Relaxed structures: amorphous Zr75La25 oxide

A learned potential made each cell by melting and quenching, and DFT then relaxed it at 0 K.

A cell of the glass, with its volume free (La8O64Zr26), relaxed in r2SCAN+rVV10:
98
Lattice="10.9923 0 0 0 10.9923 0 0 0 10.9923" pbc="T T T"
O 5.282 7.851 0.124
Zr 1.133 3.788 0.18
O 1.779 7.193 0.225
Zr 8.918 9.492 0.215
O 6.811 10.384 0.152
O 3.312 10.727 0.422
O 10.864 9.04 0.504
Zr 9.554 2 1.149
O 10.221 3.972 1.156
O 2.675 4.574 1.172
O 0.98 2.046 1.271
O 7.768 4.957 1.341
O 5.149 5.094 1.306
O 7.632 1.752 1.557
O 5.073 1.012 1.795
Zr 6.437 3.368 1.782
La 6.707 7.216 1.899
Zr 0.811 7.788 1.878
O 10.314 6.454 2.011
O 2.772 8.755 1.981
O 8.454 9.116 2.179
Zr 3.394 10.868 2.563
O 1.314 10.991 2.812
Zr 3.728 5.081 2.933
O 9.925 1.45 3.01
Zr 9.328 4.917 2.968
La 6.953 10.854 2.992
O 4.927 9.577 3.111
Zr 1.088 2.071 3.352
O 5.174 3.524 3.411
O 4.979 6.684 3.356
O 7.765 3.566 3.494
O 2.256 6.619 3.497
O 10.986 8.637 3.598
O 3.148 1.51 3.733
O 8.044 6.333 3.719
O 2.335 3.785 3.842
Zr 3.681 8.142 3.937
O 10.704 3.813 4.019
Zr 9.13 8.111 4.358
O 7.158 8.793 4.396
O 2.723 9.789 4.685
Zr 0.688 10.205 4.754
Zr 6.532 4.546 4.892
O 7.244 0.896 5.058
O 0.602 1.212 5.146
O 4.236 4.977 5.119
Zr 3.853 2.802 5.172
La 9.297 2.139 5.295
La 1.191 5.33 5.315
O 10.121 6.475 5.349
O 9.689 9.911 5.479
O 8.402 4.307 5.818
O 4.358 7.99 5.897
O 6.656 6.153 6.136
O 4.227 1.031 6.23
O 5.792 3.142 6.164
Zr 6.378 8.331 6.183
O 8.433 8.007 6.545
O 2.549 3.492 6.597
O 0.937 9.345 6.669
Zr 6.179 1.028 6.756
Zr 8.637 5.955 6.881
O 6.038 10.036 7.15
La 4.346 5.888 7.329
O 1.986 6.304 7.313
La 3.235 9.978 7.273
O 10.712 2.69 7.388
Zr 9.999 9.198 7.486
O 7.975 1.957 7.632
Zr 1.666 2.568 8.139
O 5.983 7.511 8.145
O 10.367 7.329 8.391
O 10.512 10.92 8.425
O 2.283 0.773 8.49
O 8.14 4.964 8.552
O 5.775 1.402 8.849
Zr 9.643 1.68 8.805
O 5.413 4.576 8.93
Zr 6.843 3.176 9.072
Zr 1.321 6.918 9.082
O 8.395 9.457 9.059
O 2.105 8.887 9.295
Zr 6.47 8.762 9.542
O 4.685 9.839 9.539
O 3.473 6.368 9.623
O 2.698 3.49 9.724
O 0.347 2.318 9.843
O 0.426 5.225 9.888
O 8.527 2.851 10.19
La 1.096 -0.001 10.496
Zr 4.177 4.707 10.54
La 9.18 5.619 10.506
Zr 5.238 0.581 10.751
O 7.952 7.666 10.834
O 9.685 0.437 10.876
O 5.647 2.888 10.878
Zr 3.429 8.503 10.904

A cell of the glass, with its volume free (La8O64Zr26), relaxed in r2SCAN+rVV10:
98
Lattice="10.9684 0 0 0 10.9684 0 0 0 10.9684" pbc="T T T"
O 4.346 2.494 0.016
O 0.032 6.999 0
La 3.705 6.097 0.334
O 1.968 1.171 0.432
O 5.729 6.967 0.372
O 6.881 3.81 0.508
O 1.284 9.725 0.483
Zr 3.22 10.389 0.549
O 9.423 4.868 0.595
O 8.825 0.945 0.848
O 2.249 3.935 0.798
Zr 0.097 0.458 0.884
Zr 8.751 2.986 0.889
Zr 0.485 4.967 0.917
O 10.833 2.594 1.22
O 9.9 9.471 1.423
La 7.431 6.069 1.568
Zr 3.702 2.644 1.9
O 1.775 6.25 1.921
Zr 7.971 10.341 1.947
O 3.297 8.996 2.045
O 3.997 0.6 2.083
La 1.024 8.337 2.345
O 6.852 8.79 2.374
O 3.956 4.843 2.489
O 0.245 0.386 2.903
O 6.711 0.558 3
O 8.822 3.035 2.969
O 0.204 4.503 2.971
O 9.001 6.734 3.135
O 5.361 3.024 3.244
O 2.139 2.71 3.448
Zr 10.896 2.422 3.512
O 6.248 6.694 3.648
Zr 2.151 5.043 3.668
La 4.765 9.944 3.654
O 8.874 9.933 3.704
Zr 7.128 2.331 3.891
Zr 5.181 5.163 4.19
Zr 7.896 8.114 4.164
O 3.49 6.591 4.411
O 1.468 9.169 4.559
O 7.13 4.379 4.683
O 9.543 1.275 4.818
O 0.989 6.319 4.771
Zr 10.643 10.315 4.781
La 9.82 5.437 5.003
O 3.44 4.114 5.21
O 9.885 8.281 5.161
O 0.135 3.372 5.345
O 4.102 0.756 5.393
O 6.481 9.183 5.375
O 0.984 0.93 5.532
Zr 2.634 2.074 5.477
Zr 2.276 7.644 5.702
O 7.014 2.101 5.827
O 7.909 6.935 5.999
O 5.439 5.568 6.368
O 4.081 8.355 6.433
Zr 10.072 1.959 6.664
Zr 6.957 3.995 6.714
Zr 6.089 7.752 6.843
O 10.361 10.169 6.825
O 9.007 3.78 6.974
La 5.849 0.637 7.137
Zr 9.422 8.19 7.108
O 2.684 2.908 7.342
Zr 3.765 4.664 7.314
O 2.326 6.096 7.334
O 10.34 6.412 7.456
O 1.721 8.65 7.519
O 5.345 3.055 7.601
O 8.491 0.86 7.653
O 5.625 9.58 8.112
O 0.406 1.469 8.188
O 7.727 8.226 8.194
Zr 0.713 10.421 8.415
Zr 3.66 8.84 8.509
O 6.994 4.69 8.688
O 5.143 7.23 8.664
O 10.642 8.51 8.849
Zr 1.026 6.811 8.853
O 2.672 10.641 9.031
La 9.15 5.036 9.156
O 3.987 4.518 9.36
O 6.43 1.396 9.462
Zr 8.355 0.758 9.597
La 2.099 2.737 9.661
O 0.749 4.87 9.664
O 9.009 2.682 9.828
Zr 5.764 3.298 9.767
O 2.609 7.553 9.803
O 10.276 10.725 9.948
Zr 6.389 8.325 9.963
O 4.629 9.38 10.448
O 8.213 7.198 10.562
Zr 9.674 8.566 10.639
O 7.768 9.841 10.642
